Relaxed point defects in Mg2SeS (R-3m)

Each is one defect in a periodic cell, named by the atoms that it adds and removes. Nearby atoms may have rearranged, and its site needn't be the most stable one. Unless it was free, the lattice is the bulk crystal's, which may come from another functional.

Mg in place of one Se atom (Mg25S12Se11, charge +3, atomic moments summing to 0.3 μB), loosely relaxed in r2SCAN:
48
Lattice="-7.5513 2.1799 -6.1665 -1.8878 -7.6295 -6.1665 -9.4391 1.0899 6.1665" pbc="T T T"
S -9.406 -3.302 -9.24
Mg -5.68 -5.445 -7.815
Mg -7.491 -2.204 -7.767
Mg -9.414 -5.486 -7.741
Mg -11.35 -2.19 -7.691
Mg -3.018 -7.009 -6.65
Se -7.511 -4.396 -6.181
Se -9.356 -1.021 -6.216
Se -15.167 -4.383 -6.113
Se -11.327 -4.367 -6.143
Mg -9.387 -3.26 -4.651
Mg -7.543 -6.539 -4.558
Mg -5.756 -3.303 -4.586
Mg -13.201 -3.207 -4.629
Mg -11.278 0.044 -4.61
Mg -7.52 -0.133 -4.468
Mg -16.87 -3.234 -4.44
Mg -3.937 -6.411 -4.08
S -3.885 -2.297 -3.212
S -11.289 -2.046 -3.183
S -9.424 -5.482 -3.059
S -15.009 -2.198 -3.063
S -7.594 -2.219 -3.078
S -13.143 1.099 -3.118
S -9.371 1.118 -3.104
S -5.657 1.067 -3.131
S -5.769 -5.423 -2.997
S -13.061 -5.578 -2.932
Mg -2.052 -1.503 -1.984
Mg -11.058 -4.003 -1.916
Mg -14.965 2.101 -1.712
Mg -5.687 -1.128 -1.649
Mg -13.169 -1.045 -1.63
Mg -9.393 -1.043 -1.588
Mg -7.55 -4.36 -1.548
Mg -11.361 2.145 -1.53
Se -13.098 -3.445 -0.017
Se -9.433 -3.352 0.009
Se -5.638 -3.234 -0.013
Se -15.109 0.009 -0.031
Se -11.305 -0.039 0.018
Se -7.484 -0.025 -0.004
Se -3.596 -0.017 -0.035
Mg -11.288 -2.261 1.535
Mg -13.249 1.042 1.544
Mg -7.492 -2.189 1.587
Mg -9.372 1.053 1.592
S -9.38 -1.13 3.075

Mg in place of one Se atom (Mg25S12Se11, charge +1, atomic moments summing to 0.3 μB), relaxed in r2SCAN:
48
Lattice="-7.5513 2.1799 -6.1665 -1.8878 -7.6295 -6.1665 -9.4391 1.0899 6.1665" pbc="T T T"
S -9.443 -3.229 -9.176
Mg -5.616 -5.465 -7.758
Mg -7.539 -2.142 -7.757
Mg -9.455 -5.463 -7.75
Mg -11.322 -2.152 -7.744
Se -15.242 -4.364 -6.187
Se -7.528 -4.359 -6.202
Se -11.345 -4.327 -6.186
Se -9.354 -0.963 -6.172
Mg -7.512 -6.537 -4.626
Mg -13.243 -3.262 -4.626
Mg -9.413 -3.254 -4.627
Mg -5.67 -3.284 -4.617
Mg -11.293 0.023 -4.586
Mg -16.935 -3.223 -4.356
Mg -3.837 -6.484 -4.34
Mg -7.547 -0.121 -4.328
S -13.227 -5.43 -3.174
S -9.426 -5.443 -3.189
S -5.703 -5.45 -3.068
S -15.062 -2.164 -3.077
S -7.562 -2.237 -3.062
S -3.817 -2.204 -3.133
S -11.312 -2.133 -3.14
S -13.175 1.085 -3.134
S -9.446 1.077 -3.014
S -5.645 1.065 -3.033
Mg -11.32 -4.251 -1.867
Mg -1.949 -1.15 -1.873
Mg -15.041 2.129 -1.854
Mg -7.58 -4.388 -1.614
Mg -13.205 -1.083 -1.59
Mg -9.463 -1.109 -1.576
Mg -5.628 -1.102 -1.577
Mg -11.361 2.169 -1.577
Se -9.513 -3.392 -0.033
Se -13.164 -3.339 -0.021
Se -5.659 -3.271 -0.019
Se -11.347 -0.008 0.001
Se -7.524 -0.037 -0.021
Se -3.619 -0.002 -0.019
Mg -0.032 -0.02 -0.019
Se -15.146 0.064 -0.018
Mg -11.332 -2.225 1.55
Mg -7.55 -2.211 1.541
Mg -9.416 1.098 1.544
Mg -13.258 1.103 1.551
S -9.43 -1.137 2.97

Mg in place of one Se atom (Mg25S12Se11, charge -1, atomic moments summing to 0.3 μB), relaxed in r2SCAN:
48
Lattice="-7.5513 2.1799 -6.1665 -1.8878 -7.6295 -6.1665 -9.4391 1.0899 6.1665" pbc="T T T"
S -9.438 -3.178 -9.094
Mg -9.448 -5.46 -7.72
Mg -5.602 -5.48 -7.718
Mg -11.288 -2.114 -7.715
Mg -7.543 -2.121 -7.718
Se -15.227 -4.354 -6.219
Se -7.528 -4.353 -6.186
Se -11.348 -4.321 -6.173
Se -9.38 -0.981 -6.126
Mg -7.484 -6.539 -4.612
Mg -13.289 -3.269 -4.63
Mg -5.645 -3.263 -4.607
Mg -9.4 -3.22 -4.614
Mg -11.282 0.022 -4.539
Mg -3.713 -6.518 -4.371
Mg -7.497 0.04 -4.378
Mg -17.052 -3.311 -4.336
S -13.291 -5.403 -3.251
S -9.391 -5.424 -3.249
S -5.66 -5.435 -3.059
S -15.104 -2.185 -3.082
S -11.34 -2.175 -3.119
S -7.532 -2.189 -3.06
S -3.768 -2.181 -3.097
S -13.213 1.071 -3.118
S -5.58 1.038 -2.929
S -9.481 1.059 -2.929
Mg -11.373 -4.402 -1.806
Mg -1.819 -1.057 -1.844
Mg -15.164 2.154 -1.801
Mg -7.591 -4.386 -1.639
Mg -13.227 -1.102 -1.572
Mg -9.47 -1.146 -1.566
Mg -11.388 2.174 -1.565
Mg -5.583 -1.097 -1.55
Se -9.492 -3.385 -0.052
Mg -11.329 -6.537 -0.006
Se -13.212 -3.27 -0.005
Se -5.66 -3.272 -0.006
Se -15.098 -0.004 -0.007
Se -11.344 -0.013 0.007
Se -7.523 -0.044 -0.005
Se -3.643 -0.011 0.04
Mg -7.583 -2.251 1.537
Mg -11.329 -2.246 1.539
Mg -13.268 1.115 1.539
Mg -9.423 1.094 1.541
S -9.434 -1.187 2.917

One S vacancy (Mg48S23Se24, charge +2), relaxed in r2SCAN:
95
Lattice="3.7756 -10.8993 -6.1665 7.5513 -8.7195 6.1665 -9.4391 -9.8094 0" pbc="T T T"
Se -5.585 -20.662 -6.093
Mg 1.891 -16.354 -4.556
Mg -1.888 -16.347 -4.556
Mg -0.001 -13.077 -4.571
Mg 3.783 -13.078 -4.552
Mg 1.894 -9.802 -4.555
Mg -3.719 -19.591 -4.521
S 0.02 -21.817 -3.078
S 1.904 -18.539 -3.071
S -0.003 -15.26 -3.11
S 3.768 -15.252 -3.08
S -3.773 -15.248 -3.124
S -1.89 -11.984 -3.117
S 1.887 -11.99 -3.083
S 0.006 -8.727 -3.086
S 3.777 -8.719 -3.056
S -1.891 -18.54 -3.043
S 5.664 -11.995 -3.05
Mg 0.051 -24.015 -1.636
Mg -1.89 -20.71 -1.597
Mg 1.855 -20.708 -1.593
Mg -3.777 -17.442 -1.61
Mg 0.003 -17.437 -1.598
Mg 3.752 -17.416 -1.593
Mg 7.554 -17.43 -1.598
Mg -1.945 -14.197 -1.646
Mg 1.88 -14.177 -1.612
Mg 5.667 -14.175 -1.608
Mg -5.677 -14.107 -1.645
Mg -3.769 -10.891 -1.603
Mg -0.009 -10.901 -1.615
Mg 3.775 -10.902 -1.596
Mg -1.877 -7.659 -1.591
Mg 1.883 -7.625 -1.611
Mg 0.004 -4.363 -1.596
Mg 5.442 -20.576 -1.453
Se -1.809 -22.941 -0.062
Se 5.719 -22.856 -0.1
Se 7.555 -19.663 -0.088
Se -5.672 -16.256 -0.075
Se -0.08 -13.126 -0.074
Se -1.929 -3.241 -0.084
Se 0.014 -26.177 -0.007
Se 3.799 -26.14 0.005
Se 1.913 -22.887 -0.012
Se -0.027 -19.621 0.012
Se -1.913 -16.368 -0.005
Se 1.873 -16.331 0.007
Se 5.663 -16.349 0
Se -3.789 -13.07 -0.018
Se -5.651 -9.819 0.018
Se -1.865 -9.823 0
Se -0.001 -6.54 0
Se 1.864 -3.257 0
Se 3.695 -19.566 0.061
Se 3.771 -13.036 0.088
Se 1.928 -9.839 0.083
Se 5.606 -9.842 0.1
Se -3.768 -6.633 0.075
Mg 1.664 -12.12 1.444
Mg 3.767 -8.46 1.446
Mg 5.883 -12.122 1.452
Mg 1.884 -25.071 1.598
Mg 0.031 -21.8 1.593
Mg 3.777 -21.798 1.597
Mg -1.903 -18.533 1.602
Mg 1.836 -18.493 1.636
Mg 5.658 -18.523 1.608
Mg -0.023 -15.287 1.587
Mg 3.772 -15.269 1.598
Mg 7.573 -15.283 1.593
Mg -3.768 -15.23 1.583
Mg -5.671 -11.998 1.603
Mg -1.92 -11.992 1.584
Mg -3.764 -8.783 1.644
Mg -0.005 -8.717 1.596
Mg 1.875 -5.421 1.591
S 1.867 -20.691 3.078
S -0.018 -17.428 3.1
S 3.775 -17.418 3.096
S -1.87 -14.18 3.067
S 9.422 -14.16 3.071
S 1.924 -14.114 3.083
S 5.633 -14.12 3.084
S 0.072 -10.9 3.076
S 7.478 -10.899 3.09
S 1.917 -7.679 3.083
S 5.626 -7.685 3.083
S 3.775 -4.381 3.07
Mg 0.031 -19.617 4.582
Mg 1.879 -16.379 4.584
Mg -1.866 -16.321 4.579
Mg 0.014 -13.076 4.564
Mg 3.783 -13.339 4.72
Mg 5.886 -9.679 4.723

One Mg vacancy (Mg47S24Se24, charge -2), relaxed in r2SCAN:
95
Lattice="3.7756 -10.8993 -6.1665 7.5513 -8.7195 6.1665 -9.4391 -9.8094 0" pbc="T T T"
Se -5.661 -20.704 -6.162
Mg -1.893 -16.349 -4.553
Mg 1.897 -16.336 -4.568
Mg 0.012 -13.072 -4.56
Mg -3.825 -19.647 -4.478
Mg 3.778 -13.018 -4.48
Mg 1.94 -9.834 -4.479
S -3.671 -21.855 -3.145
S 0.028 -21.798 -3.076
S -1.881 -18.53 -3.086
S 1.902 -18.53 -3.092
S -5.66 -18.41 -3.142
S -0.005 -15.283 -3.078
S 3.779 -15.258 -3.081
S -3.762 -15.235 -3.071
S -1.91 -11.974 -3.076
S 1.789 -12.043 -3.142
S -0.001 -8.713 -3.081
Mg -0.004 -23.986 -1.599
Mg -1.974 -20.714 -1.594
Mg 1.896 -20.713 -1.606
Mg 5.675 -20.697 -1.603
Mg -3.823 -17.511 -1.592
Mg -0.005 -17.442 -1.6
Mg 3.787 -17.428 -1.599
Mg 7.556 -17.435 -1.602
Mg -5.673 -14.168 -1.597
Mg -1.884 -14.163 -1.607
Mg 1.927 -14.086 -1.595
Mg 5.629 -14.088 -1.593
Mg -3.778 -10.886 -1.6
Mg 0.091 -10.901 -1.593
Mg 1.94 -7.698 -1.592
Mg -1.874 -7.621 -1.596
Mg 0.004 -4.356 -1.602
Se 3.792 -26.166 -0.007
Se -1.872 -22.893 0.009
Se 1.891 -22.891 0.013
Se 5.676 -22.884 0.008
Se 0.016 -19.632 -0.012
Se 3.782 -19.615 0.003
Se 7.555 -19.605 -0.007
Se 1.876 -16.354 -0.016
Se -5.662 -16.333 0.009
Se -1.892 -16.33 -0.008
Se 5.676 -16.347 -0.003
Se 9.431 -16.35 -0.003
Se -3.78 -13.074 0.009
Se -0.013 -13.081 0.012
Se 3.777 -13.124 0.049
Se -5.666 -9.787 -0.016
Se -1.896 -9.809 -0.011
Se -3.77 -6.536 0.005
Se 0.009 -6.525 -0.003
Se -1.874 -3.27 -0.008
Se 1.88 -3.273 -0.004
Se -3.733 -19.595 0.05
Se 1.848 -9.782 0.052
Mg 1.932 -11.963 1.541
Mg 5.628 -11.965 1.542
Mg 3.778 -8.76 1.542
Mg 1.889 -25.074 1.608
Mg -0.009 -21.794 1.612
Mg 3.784 -21.797 1.614
Mg -1.913 -18.541 1.575
Mg 1.881 -18.519 1.59
Mg 5.679 -18.524 1.598
Mg -3.778 -15.266 1.611
Mg 0.003 -15.262 1.596
Mg 7.559 -15.258 1.607
Mg 3.78 -15.226 1.575
Mg -5.668 -11.984 1.602
Mg -1.883 -11.974 1.608
Mg -3.774 -8.73 1.6
Mg 0.03 -8.727 1.58
Mg 1.891 -5.441 1.607
S -0.006 -23.961 3.087
S -1.881 -20.706 3.099
S 1.885 -20.7 3.082
S -0.012 -17.442 3.076
S 3.779 -17.422 3.068
S -1.885 -14.168 3.085
S 1.878 -14.164 3.095
S 5.679 -14.171 3.094
S 0.005 -10.912 3.103
S 3.78 -10.897 3.105
S 1.893 -7.615 3.095
S 5.667 -7.624 3.1
S 3.785 -4.371 3.087
Mg -0.002 -19.623 4.578
Mg -1.894 -16.343 4.578
Mg 1.889 -16.341 4.558
Mg 0.009 -13.084 4.573
Mg 3.792 -13.078 4.564
Mg 5.665 -9.807 4.574
